Relaxed point defects in Ca4Zr3O10 (Pbca)

Each is one defect in a periodic cell, named by the atoms that it adds and removes. Nearby atoms may have rearranged, and its site needn't be the most stable one. Unless it was free, the lattice is the bulk crystal's, which may come from another functional.

O in place of one Zr atom (Ca64O161Zr47, charge -3, atomic moments summing to 0.9 μB), loosely relaxed in r2SCAN:
272
Lattice="0 11.5823 0 -11.2293 5.7911 0 0 0 27.8279" pbc="T T T"
Zr -5.607 5.814 -0.002
Zr -8.412 8.706 -0.001
Zr -11.212 11.604 -0.002
O -6.715 13.329 0.449
O -1.105 1.745 0.451
O -7.292 4.64 0.461
O -1.673 4.643 0.463
O -6.729 7.533 0.474
O -1.104 7.54 0.458
O -7.294 10.436 0.455
O -1.673 10.427 0.454
O -3.404 2.666 1.991
Ca -5.671 3.214 1.973
Ca -0.063 3.214 1.98
O -10.612 5.559 1.988
O -4.999 5.567 1.99
Ca -8.344 6.107 1.979
Ca -2.73 6.107 1.981
O -9.023 8.461 1.987
O -3.402 8.457 1.983
Ca -5.67 9.004 1.98
Ca -0.054 9.003 1.978
O -10.613 11.357 1.99
O -5.003 11.354 1.986
Ca -8.343 11.899 1.974
Ca -2.735 11.895 1.968
O -9.013 14.25 1.985
O -1.092 1.761 3.548
O -1.091 7.553 3.547
O -7.318 10.447 3.547
O -1.703 10.446 3.545
O -6.706 13.344 3.544
O -7.316 4.657 3.551
O -1.7 4.655 3.552
O -6.707 7.554 3.552
Zr -2.804 2.885 4.009
Zr -5.608 5.783 4.01
Zr -8.416 8.679 4.01
Zr -2.801 8.678 4.007
Zr -11.224 11.575 4.012
Zr -5.611 11.575 4.007
Zr -8.414 14.468 4.009
Zr -11.224 17.364 4.006
O -4.501 4.063 4.43
O -9.525 6.959 4.425
O -3.907 6.958 4.429
O -10.115 9.856 4.428
O -4.501 9.854 4.424
O -3.912 12.75 4.431
O -9.525 12.752 4.435
O -10.114 15.645 4.429
Ca -0.029 2.559 5.827
Ca -8.388 5.455 5.83
Ca -2.778 5.454 5.842
Ca -5.638 8.352 5.833
Ca -0.024 8.353 5.835
Ca -8.394 11.244 5.837
Ca -2.779 11.245 5.835
Ca -5.636 14.141 5.838
O -2.245 3.149 5.972
O -6.172 6.048 5.972
O -0.563 6.049 5.973
O -7.853 8.941 5.971
O -2.242 8.94 5.972
O -6.18 11.836 5.968
O -0.562 11.832 5.967
O -7.851 14.732 5.971
O -5.043 3.166 7.91
O -8.989 6.042 7.903
O -3.388 6.067 7.913
O -5.051 8.946 7.911
O -10.654 8.953 7.886
O -3.405 11.839 7.9
O -8.989 11.852 7.91
O -10.651 14.733 7.911
Ca -2.847 2.555 8.101
Ca -5.588 5.456 8.105
Ca -8.46 8.345 8.102
Ca -2.847 8.356 8.106
Ca -11.193 11.246 8.106
Ca -5.596 11.241 8.103
Ca -8.45 14.141 8.102
Ca -11.193 17.033 8.096
O -1.148 1.193 9.369
O -7.29 4.093 9.407
O -1.679 4.105 9.401
O -6.75 6.987 9.425
O -1.128 6.985 9.436
O -7.303 9.877 9.427
O -1.674 9.888 9.404
O -6.748 12.779 9.427
Zr -0.019 2.868 9.884
Zr -8.42 5.77 9.904
Zr -2.81 5.778 9.906
Zr -5.623 8.671 9.908
Zr -0.006 8.679 9.905
Zr -8.424 11.567 9.909
Zr -2.815 11.567 9.895
Zr -5.62 14.466 9.91
O -4.535 4.68 10.326
O -9.504 7.574 10.283
O -3.889 7.581 10.321
O -10.157 10.467 10.291
O -4.55 10.474 10.305
O -9.509 13.362 10.333
O -3.885 13.372 10.303
O -10.158 16.263 10.316
O -0.658 2.59 11.818
O -7.812 5.503 11.881
O -2.222 5.555 11.903
O -6.228 8.436 11.896
O -0.602 8.435 11.894
Ca -8.501 8.955 11.935
O -7.823 11.32 11.893
O -2.239 11.299 11.878
Ca -11.173 11.869 11.937
O -6.214 14.225 11.894
Ca -2.891 3.177 11.987
Ca -11.193 6.039 11.986
Ca -5.545 6.068 12.002
Ca -2.885 8.947 11.998
Ca -5.567 11.855 11.969
Ca -8.484 14.734 12.003
O -9.592 7.399 13.337
O -10.076 10.32 13.291
O -4.497 4.565 13.441
O -4.525 10.34 13.435
O -9.579 13.238 13.444
O -3.989 13.207 13.362
O -10.088 16.13 13.43
O -3.951 7.469 13.452
Zr -8.429 5.766 13.899
Zr -5.658 8.635 13.938
Zr -0.021 8.632 13.936
Zr -11.227 8.668 13.865
Zr -8.475 11.509 13.93
Zr -2.842 11.547 13.913
Zr -5.594 14.427 13.939
Zr -2.783 5.74 13.955
O -6.669 6.828 14.241
O -1.135 1.077 14.28
O -1.774 3.944 14.253
O -7.323 3.976 14.325
O -1.746 9.774 14.273
O -6.747 12.676 14.312
O -1.135 6.912 14.353
O -7.378 9.749 14.365
O -10.687 8.79 15.723
Ca -2.792 8.382 15.835
O -4.931 3.088 15.884
Ca -5.711 5.441 15.876
O -8.954 6.016 15.887
O -3.479 6.089 15.889
O -5.061 8.897 15.914
Ca -5.735 11.231 15.886
Ca -0.008 11.383 15.913
O -9.025 11.736 15.892
O -3.462 11.733 15.877
Ca -8.389 14.132 15.908
O -10.653 14.761 15.878
Ca -2.471 2.496 16.033
Ca -8.557 8.398 16.122
Ca -0.032 5.07 16.4
O -7.296 3.962 17.422
O -6.66 12.698 17.434
O -1.205 0.968 17.47
O -1.906 4.109 17.46
O -6.672 6.862 17.465
O -1.1 6.889 17.526
O -1.784 9.691 17.473
O -7.337 9.821 17.503
Zr -2.853 5.801 17.882
Zr -0.009 8.671 17.885
Zr -2.823 11.506 17.907
Zr -8.428 11.605 17.942
Zr -5.583 14.453 17.881
Zr -8.381 5.765 17.956
Zr -5.667 8.668 17.967
O -9.475 13.382 18.209
O -10.124 16.182 18.304
O -4.543 4.599 18.377
O -4.543 10.33 18.439
O -10.044 10.542 18.369
O -3.93 13.237 18.389
O -9.398 7.381 18.469
O -4.004 7.491 18.451
Ca -0.008 0.475 19.415
Ca -2.706 3.253 19.513
Ca -5.624 6.117 19.722
Ca -0.081 6.054 19.718
Ca -2.741 8.954 19.696
Ca -8.594 9.085 19.667
Ca -5.629 11.922 19.708
Ca -8.36 14.74 19.689
O -0.25 3.057 19.912
O -7.772 5.372 19.914
O -2.285 5.53 19.921
O -6.33 8.382 19.912
O -0.507 8.373 19.886
O -2.193 11.208 19.869
O -7.833 11.405 19.931
O -6.164 14.182 19.881
O -1.024 2.181 20.68
O -3.355 2.728 21.842
O -10.673 5.637 21.812
O -3.383 8.431 21.84
O -4.979 11.371 21.843
O -8.975 14.262 21.848
Ca -5.574 3.276 21.922
O -5.059 5.573 21.866
Ca -8.442 6.178 21.895
O -8.924 8.497 21.885
Ca -5.61 9.067 21.917
O -10.657 11.376 21.883
Ca -2.736 12 21.869
Ca -11.187 14.899 21.915
Ca -2.839 6.115 21.993
Ca -8.44 11.949 22.002
Ca -11.079 9.098 22.236
O -7.329 4.707 23.402
O -6.655 7.601 23.432
O -1.067 7.61 23.39
O -7.272 10.472 23.4
O -1.693 10.481 23.355
O -6.694 13.371 23.376
O -1.074 1.808 23.54
O -1.671 4.688 23.46
Zr -2.805 2.953 23.805
Zr -11.201 5.842 23.779
Zr -5.605 5.841 23.816
Zr -8.351 8.733 23.839
Zr -2.801 8.751 23.774
Zr -5.568 11.644 23.783
Zr -11.212 11.695 23.832
Zr -8.398 14.543 23.794
O -4.497 4.097 24.296
O -9.507 6.996 24.271
O -3.886 6.977 24.276
O -10.076 9.898 24.294
O -4.478 9.89 24.284
O -9.493 12.784 24.295
O -3.9 12.796 24.298
O -10.107 15.674 24.265
Ca -8.485 5.517 25.817
Ca -2.857 5.52 25.822
O -6.214 6.067 25.846
O -0.594 6.095 25.849
Ca -11.17 8.403 25.81
Ca -5.503 8.413 25.815
O -2.201 8.958 25.826
Ca -8.462 11.313 25.831
Ca -2.85 11.314 25.814
O -0.571 11.812 25.84
O -6.192 11.857 25.83
Ca -11.157 14.243 25.829
Ca -5.528 14.201 25.827
O -7.799 14.751 25.833
O -2.208 3.181 25.856
O -7.772 8.963 25.857
O -4.504 4.067 27.396
O -9.516 6.968 27.374
O -3.908 6.968 27.374
O -10.11 9.862 27.372
O -4.491 9.86 27.381
O -9.51 12.754 27.387
O -3.895 12.751 27.388
O -10.099 15.653 27.38
Zr -2.798 2.919 27.824
Zr -11.215 5.812 27.82
Zr -2.792 8.705 27.817
Zr -5.6 11.599 27.814
Zr -8.404 14.497 27.819

O in place of one Zr atom (Ca64O161Zr47, charge +1, atomic moments summing to 0.8 μB), loosely relaxed in r2SCAN:
272
Lattice="0 11.5823 0 -11.2293 5.7911 0 0 0 27.8279" pbc="T T T"
Zr 0 5.817 0
Zr -8.423 8.706 0.002
O -1.112 1.755 0.429
O -7.303 4.642 0.443
O -1.688 4.642 0.438
O -6.734 7.535 0.449
O -7.304 10.442 0.441
O -1.686 10.434 0.441
O -6.727 13.336 0.432
O -1.121 7.54 0.463
O -3.409 2.67 1.982
Ca -5.685 3.208 1.971
Ca -0.07 3.211 1.969
O -10.628 5.568 1.982
O -5.013 5.562 1.983
Ca -8.352 6.1 1.974
Ca -2.739 6.1 1.973
O -9.025 8.461 1.991
O -3.414 8.461 1.987
Ca -5.683 9.003 1.972
Ca -0.065 9.002 1.98
O -10.627 11.359 1.992
O -5.014 11.362 1.985
Ca -8.351 11.897 1.97
Ca -2.739 11.893 1.968
O -9.018 14.259 1.98
O -1.097 1.774 3.557
O -7.325 4.668 3.565
O -1.71 4.667 3.561
O -6.709 7.566 3.563
O -1.095 7.567 3.568
O -7.327 10.46 3.561
O -1.711 10.459 3.559
O -6.712 13.357 3.56
Zr 0.001 0 4.002
Zr -2.812 2.893 4.002
Zr -5.611 5.79 4.002
Zr -8.424 8.684 4.007
Zr -2.811 8.684 4.002
Zr -11.228 11.579 4.007
Zr -5.615 11.581 4.005
Zr -8.427 14.474 4.001
O -4.498 4.081 4.44
O -9.539 6.977 4.443
O -3.922 6.975 4.442
O -10.111 9.874 4.449
O -4.5 9.873 4.441
O -9.539 12.768 4.443
O -3.926 12.769 4.442
O -10.116 15.663 4.434
Ca -0.036 2.568 5.807
Ca -8.386 5.46 5.803
Ca -2.776 5.462 5.813
Ca -5.645 8.357 5.807
Ca -0.038 8.361 5.803
Ca -8.391 11.252 5.811
Ca -2.777 11.254 5.806
Ca -5.654 14.153 5.804
O -2.248 3.157 5.981
O -6.176 6.053 5.981
O -0.566 6.058 5.984
O -7.853 8.951 5.982
O -2.25 8.952 5.983
O -6.182 11.849 5.983
O -0.564 11.845 5.979
O -7.866 14.739 5.981
O -5.074 3.129 7.928
O -8.979 6.031 7.921
O -3.38 6.045 7.927
O -10.649 8.947 7.913
O -5.068 8.932 7.929
O -8.974 11.817 7.939
O -3.377 11.81 7.925
O -10.672 14.707 7.924
Ca -2.857 2.543 8.069
Ca -5.589 5.442 8.074
Ca -8.44 8.342 8.073
Ca -2.843 8.352 8.075
Ca -5.592 11.243 8.08
Ca -11.199 11.25 8.072
Ca -8.456 14.128 8.074
Ca -11.198 17.018 8.066
O -1.117 1.155 9.432
O -1.696 4.056 9.433
O -7.316 4.044 9.47
O -6.72 6.935 9.485
O -1.114 6.942 9.474
O -7.324 9.826 9.506
O -1.697 9.836 9.482
O -6.728 12.719 9.511
Zr -0.007 2.867 9.853
Zr -8.421 5.76 9.882
Zr -2.806 5.765 9.886
Zr -5.61 8.66 9.895
Zr -0.003 8.654 9.893
Zr -8.433 11.548 9.909
Zr -2.808 11.557 9.891
Zr -5.629 14.448 9.899
O -9.538 7.523 10.329
O -3.915 13.319 10.334
O -10.122 16.207 10.336
O -4.506 4.622 10.356
O -3.907 7.529 10.356
O -10.14 10.416 10.376
O -4.511 10.424 10.356
O -9.53 13.313 10.36
O -0.66 2.624 11.879
Ca -2.933 3.189 11.893
O -7.83 5.532 11.925
O -2.206 5.526 11.92
Ca -11.141 6.038 11.884
Ca -5.554 6.068 11.906
O -6.222 8.429 11.918
O -0.595 8.429 11.924
Ca -8.489 8.956 11.889
Ca -2.86 8.977 11.913
O -2.19 11.337 11.917
Ca -11.165 11.878 11.934
Ca -5.56 11.873 11.909
O -6.217 14.236 11.936
Ca -8.497 14.745 11.929
O -7.852 11.328 11.95
O -9.587 7.465 13.374
O -3.952 13.283 13.419
O -4.522 4.635 13.482
O -3.914 7.521 13.473
O -10.114 10.355 13.491
O -4.5 10.416 13.467
O -9.537 13.293 13.493
O -10.103 16.174 13.458
Zr -0.058 2.846 13.801
Zr -8.442 5.779 13.884
Zr -2.8 5.768 13.908
Zr -5.602 8.679 13.881
Zr -0.016 8.667 13.925
Zr -8.429 11.557 13.94
Zr -2.81 11.584 13.902
Zr -5.603 14.462 13.934
O -1.121 1.176 14.43
O -1.692 4.03 14.371
O -7.3 4.077 14.399
O -1.112 6.922 14.368
O -6.766 6.968 14.353
O -1.698 9.841 14.358
O -7.275 9.868 14.377
O -6.77 12.758 14.413
Ca -5.64 5.499 15.822
O -10.426 9.078 15.752
Ca -8.38 14.142 15.827
O -4.981 3.119 15.917
O -9.08 6.121 15.942
O -3.406 6.056 15.904
Ca -8.223 8.358 15.851
Ca -2.784 8.39 15.868
O -5.077 8.899 15.912
Ca -5.635 11.263 15.858
Ca -0.104 11.279 15.941
O -9.09 11.763 15.95
O -3.417 11.789 15.884
O -10.635 14.704 15.908
Ca -2.6 2.538 16.008
Ca -0.191 5.399 15.959
O -1.804 4.115 17.421
O -6.71 6.872 17.442
O -1.147 1.001 17.517
O -7.366 3.923 17.47
O -1.114 6.911 17.503
O -1.762 9.746 17.495
O -6.733 12.663 17.469
O -7.449 9.732 17.558
Zr -8.376 5.681 17.832
Zr -5.58 2.916 17.925
Zr -2.816 5.819 17.935
Zr -5.629 8.686 17.947
Zr -0.034 8.669 17.91
Zr -8.345 11.598 17.898
Zr -2.797 11.572 17.913
O -4.581 10.401 18.33
O -3.951 13.288 18.344
O -10.104 16.134 18.301
O -4.523 4.605 18.391
O -3.962 7.517 18.394
O -9.629 13.159 18.406
O -11.066 9.089 18.6
O -10.239 10.201 18.801
O -9.182 7.057 19.131
Ca -0.034 0.35 19.579
Ca -2.698 3.211 19.589
Ca -5.6 6.152 19.75
Ca -2.8 9.044 19.746
Ca -5.626 11.917 19.75
Ca -8.431 14.693 19.722
O -0.348 2.871 19.827
Ca -8.332 9.032 19.834
O -7.783 5.398 19.903
O -2.244 5.516 19.908
Ca -0.083 6.234 19.852
O -6.16 8.416 19.93
O -0.584 8.483 19.905
O -2.284 11.349 19.907
O -7.888 11.351 19.889
O -6.205 14.195 19.88
O -3.272 2.685 21.762
O -5.047 5.548 21.829
O -10.726 5.62 21.799
O -3.357 8.432 21.839
O -5.048 11.332 21.833
O -9.036 14.208 21.826
Ca -8.518 6.189 21.945
O -8.978 8.502 21.899
O -10.671 11.347 21.879
Ca -5.534 3.241 21.959
Ca -2.849 6.114 22.021
Ca -5.556 9.03 22.032
Ca -8.461 11.92 22.026
Ca -2.836 11.93 22.008
Ca -11.221 14.889 22.002
Ca -11.143 9.088 22.132
O -7.333 4.654 23.313
O -6.728 13.331 23.328
O -1.102 1.766 23.39
O -1.683 4.653 23.415
O -6.723 7.539 23.382
O -1.1 7.551 23.374
O -7.302 10.437 23.398
O -1.697 10.433 23.389
Zr -0.005 0.046 23.805
Zr -2.8 2.936 23.795
Zr -5.64 5.812 23.795
Zr -2.803 8.71 23.814
Zr -5.62 11.622 23.805
Zr -11.225 11.651 23.848
Zr -8.413 14.522 23.779
Zr -8.396 8.719 23.857
O -4.532 4.033 24.212
O -9.516 6.947 24.248
O -3.912 6.937 24.242
O -4.513 9.842 24.247
O -3.896 12.744 24.213
O -10.132 15.645 24.219
O -10.133 9.845 24.27
O -9.504 12.745 24.272
O -2.222 3.152 25.813
Ca -8.501 5.509 25.835
Ca -2.879 5.511 25.833
O -6.221 6.031 25.816
O -0.612 6.076 25.842
Ca -5.526 8.395 25.837
O -2.205 8.938 25.827
O -7.793 8.954 25.848
Ca -2.875 11.3 25.82
O -0.602 11.84 25.819
O -6.205 11.861 25.816
Ca -11.153 14.226 25.832
Ca -5.546 14.21 25.831
O -7.822 14.744 25.803
Ca -11.176 8.413 25.855
Ca -8.475 11.313 25.855
O -10.101 15.672 27.349
O -4.496 4.082 27.356
O -9.542 6.982 27.359
O -3.931 6.979 27.356
O -10.109 9.876 27.37
O -4.496 9.87 27.362
O -9.539 12.771 27.371
O -3.917 12.762 27.358
Zr 0.001 0.021 27.817
Zr -2.811 2.913 27.816
Zr -5.617 5.809 27.818
Zr -2.806 8.704 27.823
Zr -5.608 11.601 27.816
Zr -8.416 14.497 27.811

Ca in place of one O atom (Ca65O159Zr48, charge +2), loosely relaxed in r2SCAN:
272
Lattice="0 11.5823 0 -11.2293 5.7911 0 0 0 27.8279" pbc="T T T"
O -1.689 4.627 0.422
O -6.738 7.518 0.429
O -7.308 10.42 0.421
O -6.741 13.312 0.447
O -1.132 1.724 0.461
O -7.289 4.619 0.458
O -1.128 7.516 0.457
O -1.679 10.413 0.476
O -3.42 2.696 1.939
Ca -5.696 3.216 1.941
Ca -0.052 3.192 1.933
Ca -8.355 6.103 1.934
Ca -2.74 6.116 1.905
Ca -5.666 8.987 1.902
Ca -0.061 8.997 1.933
Ca -8.378 11.901 1.906
Ca -2.76 11.906 1.933
O -10.641 5.577 2.016
O -5.002 5.577 1.976
O -9.018 8.447 1.979
O -3.38 8.479 2.017
O -5.025 11.333 1.967
O -10.642 11.357 1.972
O -9.033 14.262 1.985
O -1.73 4.704 3.536
O -6.689 7.605 3.545
O -7.365 10.489 3.523
O -6.749 13.369 3.535
O -1.118 1.788 3.602
O -7.333 4.698 3.57
O -1.067 7.618 3.6
O -1.747 10.537 3.633
Zr -2.845 2.962 3.919
Zr -5.682 11.596 3.941
Zr -11.2 5.805 3.999
Zr -5.602 5.829 3.978
Zr -8.419 8.699 3.987
Zr -2.801 8.709 4.002
Zr -11.227 11.575 3.961
Zr -8.432 14.493 3.982
O -4.035 12.875 4.277
O -4.503 4.128 4.425
O -10.114 9.883 4.385
O -9.543 7 4.456
O -3.915 7.031 4.481
O -4.456 9.954 4.466
O -9.555 12.781 4.451
O -10.137 15.673 4.459
Ca -2.92 11.512 5.545
Ca -0.107 2.66 5.704
Ca -11.178 14.024 5.748
Ca -2.809 5.436 5.825
Ca -8.328 5.473 5.762
Ca -5.626 8.399 5.772
Ca -8.375 11.291 5.823
Ca -5.65 14.182 5.798
O -2.337 3.09 5.941
O -7.823 9.004 5.948
O -0.574 5.986 5.966
O -6.133 6.083 5.955
O -6.121 11.858 5.966
O -7.875 14.742 5.975
O -0.524 0.322 6.077
O -2.225 8.96 6.057
Ca -1.328 10.361 7.448
O -5.053 3.128 7.939
O -8.543 6.022 7.933
O -3.227 11.705 7.88
O -8.991 11.914 7.922
O -10.772 14.825 7.891
O -3.412 5.963 7.956
O -5.17 8.887 7.962
Ca -2.809 2.543 8.088
Ca -5.654 5.456 8.08
Ca -8.205 8.357 8.07
Ca -5.51 11.247 8.075
Ca -11.202 11.334 8.103
Ca -8.496 14.238 8.096
Ca -10.673 6.285 8.242
Ca -3.024 8.157 8.153
O -1.621 4.097 9.369
O -1.147 1.198 9.521
O -1.13 6.987 9.48
O -6.693 12.728 9.464
O -7.293 4.02 9.558
O -1.819 9.759 9.555
O -7.321 9.856 9.555
O -6.621 6.929 9.663
Zr -2.785 5.743 9.947
Zr -0.004 8.733 9.928
Zr -8.386 11.612 9.884
Zr -5.598 14.451 9.915
Zr -0.037 2.986 10.047
Zr -8.287 5.768 10.023
Zr -5.603 8.709 10.002
Zr -2.8 11.595 10.013
O -9.558 7.507 10.226
O -10.147 10.465 10.303
O -3.88 13.327 10.349
O -9.524 13.38 10.323
O -10.117 16.299 10.289
O -4.467 4.608 10.402
O -3.885 7.541 10.361
O -4.534 10.481 10.372
O -0.636 2.616 11.949
O -2.161 5.517 11.925
O -0.564 8.48 11.925
Ca -8.471 9.008 11.943
O -2.174 11.317 11.948
O -7.861 11.378 11.916
O -6.183 14.209 11.94
Ca -2.929 3.183 12.023
O -7.757 5.517 11.98
Ca -11.13 6.082 11.966
Ca -5.494 6.096 11.966
O -6.218 8.472 11.971
Ca -2.834 8.961 11.969
Ca -11.124 11.93 11.968
Ca -5.577 11.869 12.007
Ca -8.453 14.733 11.979
O -9.542 7.489 13.406
O -10.094 10.381 13.426
O -4.46 4.59 13.467
O -3.928 7.485 13.45
O -4.472 10.393 13.48
O -9.548 13.288 13.462
O -3.929 13.277 13.488
O -10.077 16.187 13.452
Zr -2.784 5.781 13.941
Zr -8.427 11.568 13.942
Zr -11.205 14.487 13.948
Zr -5.614 14.471 13.948
Zr -8.412 5.786 13.964
Zr -11.205 8.672 13.959
Zr -5.594 8.676 13.96
Zr -2.8 11.566 13.962
O -1.1 1.148 14.389
O -7.302 4.042 14.391
O -1.675 4.04 14.379
O -6.724 6.95 14.404
O -1.092 6.943 14.35
O -7.3 9.841 14.365
O -1.682 9.832 14.383
O -6.724 12.724 14.362
Ca -2.731 2.594 15.928
O -5.002 3.13 15.922
Ca -5.667 5.493 15.94
Ca -0.07 5.494 15.931
O -9.03 6.045 15.922
O -3.391 6.033 15.911
Ca -8.321 8.393 15.94
Ca -2.721 8.389 15.938
O -10.599 8.923 15.914
O -4.994 8.931 15.931
Ca -5.678 11.288 15.924
Ca -0.068 11.286 15.948
O -9.029 11.818 15.915
O -3.402 11.814 15.929
Ca -8.344 14.173 15.939
O -10.611 14.725 15.92
O -1.098 1.154 17.493
O -7.313 4.047 17.488
O -1.69 4.047 17.48
O -6.712 6.944 17.491
O -1.097 6.946 17.479
O -7.304 9.842 17.487
O -1.694 9.839 17.489
O -6.716 12.735 17.478
Zr -5.608 2.914 17.943
Zr -8.416 5.812 17.948
Zr -2.799 5.81 17.943
Zr -11.218 8.706 17.945
Zr -8.418 11.601 17.942
Zr -11.219 14.498 17.947
Zr -5.601 8.709 17.954
Zr -2.802 11.602 17.955
O -4.497 4.633 18.349
O -9.525 7.527 18.368
O -3.909 7.524 18.363
O -10.11 10.421 18.36
O -4.491 10.418 18.381
O -9.523 13.32 18.356
O -3.916 13.314 18.367
O -10.113 16.216 18.363
Ca -2.767 3.237 19.743
Ca -5.641 6.131 19.744
Ca -0.024 6.132 19.743
Ca -8.383 9.03 19.749
Ca -2.766 9.029 19.749
Ca -5.643 11.927 19.747
Ca -8.383 14.82 19.746
Ca -0.022 0.347 19.75
O -0.554 2.652 19.905
O -7.853 5.541 19.909
O -2.236 5.541 19.904
O -6.173 8.433 19.912
O -0.555 8.433 19.907
O -7.855 11.336 19.905
O -2.229 11.332 19.913
O -6.173 14.23 19.906
O -3.368 2.647 21.834
O -10.66 5.54 21.847
O -5.045 5.547 21.841
O -8.988 8.436 21.84
O -3.365 8.443 21.846
O -10.658 11.343 21.84
O -5.047 11.333 21.84
O -8.982 14.234 21.843
Ca -5.578 3.242 22.007
Ca -8.449 6.136 22.008
Ca -2.835 6.139 22.004
Ca -11.194 9.037 22.007
Ca -5.577 9.03 22.008
Ca -8.449 11.931 22.006
Ca -2.836 11.927 22.008
Ca -11.194 14.822 22.007
O -1.11 1.737 23.382
O -7.306 4.635 23.39
O -1.688 4.635 23.375
O -6.727 7.528 23.383
O -1.111 7.533 23.388
O -7.306 10.423 23.38
O -1.696 10.428 23.399
O -6.725 13.324 23.389
Zr -2.802 2.924 23.797
Zr -11.228 5.816 23.807
Zr -5.611 5.818 23.805
Zr -8.419 8.713 23.802
Zr -2.805 8.71 23.811
Zr -11.226 11.611 23.803
Zr -5.613 11.607 23.803
Zr -8.42 14.505 23.807
O -4.51 4.048 24.251
O -9.526 6.948 24.264
O -3.906 6.946 24.266
O -10.127 9.842 24.256
O -4.511 9.841 24.267
O -9.52 12.737 24.263
O -3.907 12.738 24.251
O -10.127 15.633 24.265
O -2.191 3.146 25.81
Ca -8.485 5.512 25.819
Ca -2.875 5.506 25.825
O -6.212 6.045 25.824
O -0.604 6.053 25.821
Ca -11.153 8.397 25.811
Ca -5.555 8.402 25.826
O -7.828 8.931 25.823
O -2.202 8.943 25.838
Ca -8.485 11.292 25.825
Ca -2.875 11.298 25.806
O -6.218 11.833 25.82
O -0.602 11.832 25.837
Ca -11.159 14.196 25.821
Ca -5.553 14.193 25.808
O -7.825 14.736 25.831
O -4.502 4.063 27.345
O -9.533 6.944 27.386
O -3.906 6.955 27.399
O -10.13 9.84 27.378
O -4.512 9.836 27.39
O -9.527 12.741 27.384
O -3.916 12.74 27.362
O -10.13 15.638 27.397
Zr -0.007 0.012 27.809
Zr -2.806 2.905 27.779
Zr -5.611 5.795 27.801
Zr -0.007 5.796 27.792
Zr -8.422 8.694 27.806
Zr -2.799 8.704 27.808
Zr -5.619 11.594 27.798
Zr -8.421 14.49 27.806
